Relaxed structures from a DFT study of As on P's site at the In core of the 90° Shockley partial in InP (F-43m)

They can include metastable forms and reference structures, such as a clean host or a free molecule. Learned potentials proposed many of the starting structures, and made any amorphous part.

The defect in the dipole's cell (AsIn288P287), relaxed in r2SCAN:
576
Lattice="20.4103 -20.5032 0.021 22.9027 20.5032 -0.0398 0 0 16.707" pbc="T T T"
P 11.416 -10.667 0.022
P 21.135 -7.261 0.002
P 28.3 -7.263 0.001
In 8.95 -6.365 0.017
In 23.544 -6.397 0
In 30.7 -6.431 0.022
P 30.779 -3.864 0.009
P 37.69 -3.929 -0.001
P 8.849 -3.81 0.016
P 23.694 -3.836 -0.005
In 3.961 -2.976 0.006
In 18.928 -2.984 -0.004
In 1.105 0.429 0.004
In 8.181 0.411 0.036
P 36.875 2.937 -0.007
P 22.076 2.992 -0.013
In 17.384 3.906 -0.008
In 24.491 3.868 -0.014
P 17.444 6.449 0.003
P 24.6 6.423 -0.007
P 31.883 6.362 0.039
In 19.834 7.286 -0.006
In 27.02 7.269 0
In 34.306 7.254 -0.007
P 12.646 9.793 -0.015
P 19.841 9.836 0.003
P 27.053 9.829 -0.006
In 15.039 10.627 0.031
In 22.236 10.696 -0.01
In 29.472 10.687 0.008
P 29.438 13.249 -0.014
P 22.181 13.253 -0.015
In 17.389 14.025 -0.004
In 24.585 14.107 -0.021
In 19.635 17.494 -0.031
P 3.53 -0.439 0.068
In 31.866 3.783 0.113
P 15.003 13.176 0.087
In 14.561 0.602 0.181
In 33.182 -3.087 0.288
P 33.93 -0.616 0.902
In 12.052 0.624 1.39
P 36.003 -0.628 1.743
P 12.749 -3.732 1.928
In 12.673 -6.307 2.025
P 30.052 -0.497 2.006
In 25.391 0.448 1.99
In 40.844 0.449 2.04
P 11.425 3.053 2
In 6.751 3.899 2.029
In 13.79 3.946 2.041
In 9.062 7.283 2.028
In 23.222 17.512 2.049
P 22.836 20.058 2.047
P 17.621 -17.506 2.089
In 20.033 -16.646 2.095
P 19.91 -14.093 2.093
P 27.079 -14.057 2.065
In 15.029 -13.265 2.098
In 22.317 -13.24 2.091
P 15.035 -10.686 2.094
P 22.283 -10.683 2.088
P 29.445 -10.678 2.076
In 31.856 -9.9 2.087
In 10.214 -9.764 2.116
In 17.462 -9.822 2.095
In 24.682 -9.82 2.088
P 31.842 -7.361 2.092
P 17.515 -7.255 2.099
P 24.718 -7.264 2.085
P 10.229 -7.179 2.103
In 19.942 -6.402 2.092
In 27.118 -6.421 2.084
P 27.225 -3.862 2.075
P 5.218 -3.814 2.106
P 20.098 -3.842 2.096
In 36.511 -3.142 2.102
In 22.522 -2.965 2.079
In 29.621 -3.038 2.094
In 7.641 -2.914 2.14
In 15.272 -2.923 2.062
P 15.918 -0.438 2.103
P 22.952 -0.425 2.057
In 4.784 0.431 2.132
In 18.29 0.428 2.097
P 4.388 2.977 2.07
P 18.511 2.986 2.08
P 25.711 2.995 2.062
In 35.543 3.723 2.08
In 28.164 3.827 2.072
In 20.903 3.857 2.081
P 35.506 6.319 2.069
P 21.007 6.414 2.084
P 28.243 6.394 2.082
P 13.841 6.48 2.079
In 30.676 7.241 2.132
In 16.246 7.266 2.092
In 23.406 7.283 2.084
P 16.244 9.811 2.114
P 23.436 9.842 2.082
P 30.704 9.821 2.096
In 18.634 10.664 2.093
In 25.846 10.7 2.081
P 18.583 13.216 2.094
P 25.809 13.261 2.072
In 20.969 14.087 2.076
In 28.225 14.129 2.077
P 20.834 16.643 2.058
In 34.222 -6.541 2.222
P 7.24 -0.374 2.258
P 33.033 2.885 2.251
P 34.163 -4.002 2.409
In 32.353 0.417 2.652
As 12.311 -0.422 3.843
In 28.831 0.43 4.038
In 37.081 0.428 3.992
In 11.616 -2.945 4.096
P 26.448 -0.438 4.129
P 39.56 -0.437 4.056
P 14.932 2.99 4.118
P 36.847 2.971 4.15
P 7.87 3.108 4.139
In 39.287 3.84 4.131
In 10.263 3.936 4.106
P 10.254 6.48 4.117
P 24.433 16.65 4.142
In 19.635 17.527 4.134
P 21.225 -17.518 4.181
In 23.626 -16.66 4.183
P 16.274 -14.104 4.18
P 23.504 -14.106 4.179
In 25.899 -13.25 4.172
In 18.695 -13.245 4.179
P 11.42 -10.679 4.195
P 18.675 -10.685 4.177
P 25.851 -10.698 4.174
In 28.248 -9.871 4.169
In 13.834 -9.767 4.173
In 21.089 -9.83 4.176
P 21.138 -7.271 4.174
P 28.246 -7.329 4.174
P 13.859 -7.184 4.152
In 30.658 -6.593 4.187
In 16.308 -6.363 4.182
In 23.542 -6.401 4.171
In 9.02 -6.252 4.196
P 30.639 -4.069 4.166
P 37.7 -3.904 4.204
P 16.43 -3.799 4.189
P 23.685 -3.845 4.166
P 9.043 -3.651 4.203
In 3.934 -2.988 4.185
In 18.898 -2.961 4.177
In 26.09 -2.984 4.161
P 3.534 -0.446 4.174
P 19.366 -0.43 4.231
In 1.131 0.435 4.151
In 14.77 0.421 4.193
In 21.795 0.439 4.175
P 29.358 2.949 4.183
P 22.089 2.99 4.164
In 17.32 3.841 4.161
In 24.505 3.859 4.154
P 17.411 6.398 4.179
P 24.616 6.421 4.164
P 31.879 6.353 4.244
In 34.309 7.238 4.164
In 12.651 7.288 4.167
In 19.806 7.254 4.172
In 27.034 7.281 4.166
P 12.638 9.828 4.173
P 19.828 9.809 4.177
P 27.076 9.849 4.165
In 15.047 10.614 4.211
In 22.222 10.68 4.171
In 29.498 10.729 4.176
P 22.172 13.237 4.164
P 29.5 13.308 4.16
In 17.391 14.043 4.188
In 24.574 14.095 4.158
In 31.85 3.775 4.333
P 15.023 13.154 4.264
In 8.351 0.591 4.396
In 32.925 -3.125 4.489
P 32.253 -0.635 5.128
In 10.816 0.609 5.705
P 30.175 -0.631 5.949
P 36.12 -0.501 6.137
In 40.815 0.434 6.147
In 29.582 -3.125 6.238
In 25.362 0.462 6.245
P 11.425 3.056 6.181
In 20.892 3.842 6.249
In 13.821 3.859 6.224
In 28.13 3.857 6.245
P 13.833 6.417 6.238
In 9.064 7.276 6.218
P 25.798 13.242 6.244
In 20.969 14.095 6.249
In 28.212 14.104 6.242
P 20.83 16.654 6.226
In 23.218 17.524 6.228
P 22.844 20.074 6.193
P 17.597 -17.517 6.262
In 20.016 -16.66 6.267
P 19.899 -14.102 6.27
P 27.079 -14.064 6.274
In 22.309 -13.25 6.268
In 15.071 -13.221 6.269
P 15.052 -10.656 6.257
P 22.275 -10.691 6.267
P 29.447 -10.68 6.259
In 31.85 -9.878 6.287
In 10.216 -9.768 6.283
In 17.478 -9.812 6.264
In 24.673 -9.828 6.258
P 17.528 -7.252 6.256
P 24.704 -7.274 6.262
P 31.841 -7.337 6.299
P 10.229 -7.183 6.281
In 19.952 -6.401 6.26
In 27.106 -6.449 6.264
In 12.672 -6.309 6.271
P 27.189 -3.895 6.261
P 5.193 -3.847 6.265
P 20.104 -3.846 6.253
P 12.74 -3.728 6.278
In 22.527 -2.974 6.256
In 36.503 -3.049 6.276
In 7.603 -2.925 6.272
In 15.245 -2.908 6.296
P 6.98 -0.438 6.324
P 22.957 -0.436 6.261
In 4.614 0.424 6.301
In 18.135 0.433 6.311
P 4.379 2.983 6.258
P 18.488 2.98 6.254
P 25.692 3.006 6.253
In 35.636 3.846 6.279
In 6.753 3.888 6.257
P 21.001 6.403 6.258
P 28.233 6.416 6.263
P 35.556 6.405 6.255
In 16.228 7.247 6.27
In 23.403 7.268 6.251
In 30.663 7.268 6.308
P 16.239 9.796 6.297
P 23.432 9.828 6.256
P 30.7 9.84 6.271
In 18.632 10.648 6.265
In 25.842 10.683 6.253
P 18.59 13.2 6.266
In 34.233 -6.531 6.368
P 15.677 -0.374 6.422
P 33.217 2.941 6.432
P 34.187 -3.986 6.486
In 33.842 0.465 6.823
P 10.556 -0.439 8.059
In 29.131 0.437 8.191
In 37.357 0.405 8.17
In 25.891 -13.2 8.346
P 25.869 -10.651 8.348
In 28.274 -9.82 8.344
P 13.896 -7.235 8.333
In 16.334 -6.393 8.35
P 16.482 -3.839 8.343
P 23.694 -3.836 8.348
In 18.928 -2.985 8.349
In 26.1 -2.958 8.342
In 11.267 -2.907 8.264
P 19.374 -0.452 8.347
P 39.742 -0.453 8.28
P 26.646 -0.431 8.259
In 21.775 0.443 8.33
P 36.875 2.937 8.347
P 7.929 2.984 8.324
P 22.075 2.992 8.342
P 29.392 2.978 8.311
P 15.002 3.108 8.335
In 10.288 3.903 8.281
In 17.378 3.902 8.347
In 24.49 3.868 8.34
In 39.29 3.854 8.325
P 10.25 6.449 8.303
P 24.6 6.423 8.347
In 12.653 7.25 8.325
In 19.832 7.283 8.348
In 34.306 7.253 8.348
P 12.645 9.792 8.339
P 27.052 9.829 8.348
In 22.235 10.695 8.344
P 29.437 13.248 8.34
P 22.18 13.252 8.339
In 17.388 14.025 8.35
In 24.584 14.106 8.333
P 24.449 16.662 8.316
In 19.635 17.494 8.322
P 21.213 -17.52 8.357
In 23.611 -16.657 8.361
P 16.278 -14.091 8.362
P 23.507 -14.098 8.356
In 18.699 -13.236 8.36
P 11.416 -10.668 8.378
P 18.673 -10.675 8.357
In 13.844 -9.802 8.355
In 21.088 -9.822 8.355
P 21.135 -7.261 8.355
P 28.3 -7.264 8.353
In 8.949 -6.367 8.371
In 23.544 -6.397 8.352
In 30.699 -6.432 8.375
P 30.779 -3.864 8.362
P 37.689 -3.93 8.353
P 8.847 -3.813 8.372
In 3.958 -2.978 8.362
P 3.522 -0.441 8.422
In 1.099 0.428 8.357
In 8.167 0.407 8.399
P 17.441 6.445 8.357
P 31.883 6.362 8.393
In 27.02 7.268 8.354
P 19.84 9.834 8.357
In 15.039 10.626 8.385
In 29.471 10.686 8.362
P 15.003 13.175 8.441
In 14.544 0.595 8.545
In 31.866 3.783 8.467
In 33.182 -3.087 8.642
P 33.93 -0.616 9.255
In 12.056 0.598 9.821
P 36.003 -0.628 10.096
P 12.754 -3.718 10.284
In 25.393 0.448 10.343
P 17.62 -17.506 10.443
In 20.032 -16.646 10.448
P 19.91 -14.093 10.446
P 27.078 -14.058 10.419
In 22.317 -13.24 10.444
P 15.036 -10.687 10.449
P 22.283 -10.683 10.44
P 29.444 -10.676 10.43
In 31.855 -9.899 10.44
In 17.463 -9.822 10.448
In 24.682 -9.82 10.441
P 31.841 -7.36 10.446
P 24.718 -7.264 10.438
In 19.943 -6.403 10.445
In 27.117 -6.421 10.437
In 12.673 -6.296 10.384
P 27.225 -3.862 10.428
P 20.099 -3.843 10.449
In 22.523 -2.966 10.432
In 29.621 -3.038 10.447
In 15.281 -2.925 10.411
P 30.052 -0.497 10.359
P 22.954 -0.426 10.411
In 40.842 0.449 10.394
P 4.386 2.979 10.424
P 11.424 3.042 10.367
P 18.508 2.984 10.435
P 25.712 2.995 10.415
In 35.543 3.723 10.434
In 28.165 3.828 10.426
In 6.75 3.899 10.384
In 13.786 3.944 10.399
In 20.9 3.855 10.435
P 35.507 6.319 10.423
P 21.005 6.413 10.438
P 28.244 6.395 10.435
P 13.839 6.478 10.434
In 9.06 7.285 10.384
In 16.244 7.263 10.446
In 23.405 7.282 10.438
P 23.435 9.841 10.436
In 18.633 10.662 10.447
In 25.846 10.7 10.435
P 18.582 13.215 10.448
P 25.809 13.261 10.426
In 20.968 14.086 10.43
In 28.225 14.129 10.431
P 20.833 16.642 10.412
In 23.22 17.512 10.404
P 22.834 20.058 10.401
In 15.03 -13.266 10.452
In 10.215 -9.76 10.47
P 17.517 -7.256 10.452
P 10.231 -7.174 10.458
P 5.217 -3.815 10.461
In 36.511 -3.142 10.456
In 7.641 -2.913 10.497
P 15.908 -0.438 10.466
In 4.769 0.432 10.487
In 18.281 0.427 10.458
In 30.677 7.243 10.486
P 16.243 9.809 10.468
P 30.706 9.824 10.45
In 34.222 -6.54 10.576
P 7.219 -0.377 10.612
P 33.033 2.885 10.605
P 34.163 -4.001 10.763
In 32.353 0.417 11.005
P 12.327 -0.419 12.207
In 37.081 0.428 12.346
In 11.645 -2.882 12.443
P 39.559 -0.437 12.411
In 28.833 0.431 12.391
P 21.223 -17.517 12.535
In 23.624 -16.658 12.537
P 16.275 -14.105 12.534
P 23.502 -14.104 12.532
In 18.696 -13.245 12.533
In 25.897 -13.25 12.525
P 11.421 -10.677 12.549
P 18.676 -10.685 12.531
P 25.85 -10.697 12.527
In 28.246 -9.868 12.522
In 13.834 -9.765 12.526
In 21.089 -9.83 12.529
P 21.139 -7.271 12.528
P 28.245 -7.327 12.527
P 13.861 -7.182 12.505
In 30.658 -6.593 12.54
In 16.311 -6.363 12.536
In 23.543 -6.401 12.524
In 9.03 -6.232 12.549
P 30.639 -4.068 12.519
P 16.433 -3.8 12.542
P 23.686 -3.845 12.519
In 3.934 -2.988 12.539
In 18.9 -2.963 12.53
In 26.09 -2.984 12.514
P 3.529 -0.446 12.532
P 26.45 -0.438 12.482
In 1.127 0.435 12.506
In 14.723 0.403 12.545
In 21.798 0.439 12.528
P 14.924 2.975 12.472
P 22.091 2.99 12.517
P 29.358 2.95 12.537
P 36.847 2.971 12.503
P 7.871 3.11 12.494
In 17.312 3.832 12.515
In 39.287 3.839 12.484
In 10.263 3.942 12.464
In 24.507 3.86 12.507
P 17.408 6.391 12.533
P 24.617 6.422 12.518
P 10.253 6.484 12.472
In 34.31 7.24 12.518
In 12.65 7.29 12.521
In 19.802 7.251 12.526
In 27.035 7.284 12.52
P 12.638 9.83 12.527
P 19.826 9.807 12.53
P 27.08 9.853 12.518
In 22.221 10.678 12.524
In 29.502 10.737 12.529
P 22.172 13.236 12.517
P 29.508 13.318 12.513
In 17.391 14.043 12.542
In 24.574 14.095 12.512
P 24.433 16.65 12.496
In 19.634 17.527 12.487
P 37.7 -3.904 12.558
P 9.065 -3.626 12.554
P 19.369 -0.433 12.583
P 31.88 6.354 12.597
In 15.047 10.614 12.564
P 15.023 13.154 12.618
In 8.351 0.592 12.73
In 31.85 3.776 12.687
In 32.925 -3.125 12.842
P 32.254 -0.635 13.482
In 10.839 0.591 13.987
P 30.175 -0.63 14.303
P 36.12 -0.501 14.491
In 40.815 0.434 14.502
P 11.429 3.038 14.527
P 22.844 20.074 14.55
P 17.597 -17.517 14.616
In 20.016 -16.66 14.621
P 19.899 -14.102 14.624
P 27.078 -14.063 14.627
In 15.072 -13.222 14.622
In 22.309 -13.25 14.622
P 15.053 -10.657 14.609
P 22.275 -10.691 14.621
P 29.445 -10.675 14.612
In 31.85 -9.877 14.641
In 10.217 -9.763 14.636
In 17.479 -9.812 14.617
In 24.673 -9.828 14.612
P 17.529 -7.253 14.61
P 24.704 -7.274 14.616
P 10.231 -7.177 14.633
In 19.953 -6.402 14.614
In 27.106 -6.448 14.618
In 12.672 -6.298 14.618
P 27.189 -3.894 14.615
P 5.2 -3.842 14.617
P 20.105 -3.847 14.608
P 12.743 -3.714 14.624
In 29.582 -3.124 14.592
In 22.528 -2.974 14.61
In 36.503 -3.049 14.63
In 7.611 -2.916 14.62
P 22.96 -0.437 14.613
In 25.364 0.463 14.598
P 4.377 2.984 14.611
P 18.488 2.98 14.606
P 25.693 3.007 14.607
In 20.893 3.842 14.601
In 35.636 3.846 14.633
In 6.752 3.889 14.61
In 13.819 3.859 14.574
In 28.131 3.859 14.598
P 13.833 6.416 14.59
P 21.001 6.403 14.611
P 28.234 6.418 14.616
P 35.556 6.406 14.608
In 16.228 7.246 14.622
In 9.061 7.282 14.57
In 23.404 7.269 14.604
P 16.239 9.795 14.65
P 23.433 9.829 14.609
P 30.701 9.843 14.625
In 18.632 10.648 14.618
In 25.844 10.685 14.606
P 18.59 13.2 14.619
P 25.801 13.245 14.597
In 20.969 14.095 14.602
In 28.216 14.108 14.595
P 20.83 16.654 14.579
In 23.218 17.524 14.581
P 31.841 -7.336 14.652
In 34.233 -6.53 14.721
In 15.251 -2.911 14.653
P 6.988 -0.429 14.669
In 4.619 0.426 14.652
In 18.131 0.433 14.657
In 30.664 7.27 14.661
P 34.187 -3.986 14.839
P 15.673 -0.376 14.763
P 33.217 2.941 14.786
In 33.842 0.465 15.177
P 10.561 -0.443 16.353
In 29.13 0.437 16.545
In 37.357 0.405 16.524
In 11.27 -2.906 16.616
P 39.742 -0.453 16.635
P 26.646 -0.431 16.613
In 10.288 3.907 16.621
P 21.214 -17.52 16.711
In 23.612 -16.657 16.715
P 16.278 -14.09 16.715
P 23.508 -14.098 16.71
In 18.699 -13.236 16.715
In 25.891 -13.199 16.699
P 18.673 -10.675 16.712
P 25.869 -10.65 16.702
In 13.844 -9.802 16.704
In 21.088 -9.821 16.709
In 28.274 -9.819 16.699
P 13.896 -7.235 16.678
In 16.334 -6.392 16.703
P 16.482 -3.839 16.702
In 26.1 -2.958 16.696
P 19.376 -0.452 16.692
In 21.776 0.444 16.68
P 7.931 2.986 16.676
P 29.392 2.978 16.665
P 15.009 3.115 16.684
In 39.29 3.854 16.679
P 10.25 6.452 16.651
In 12.655 7.25 16.678
P 24.451 16.663 16.669
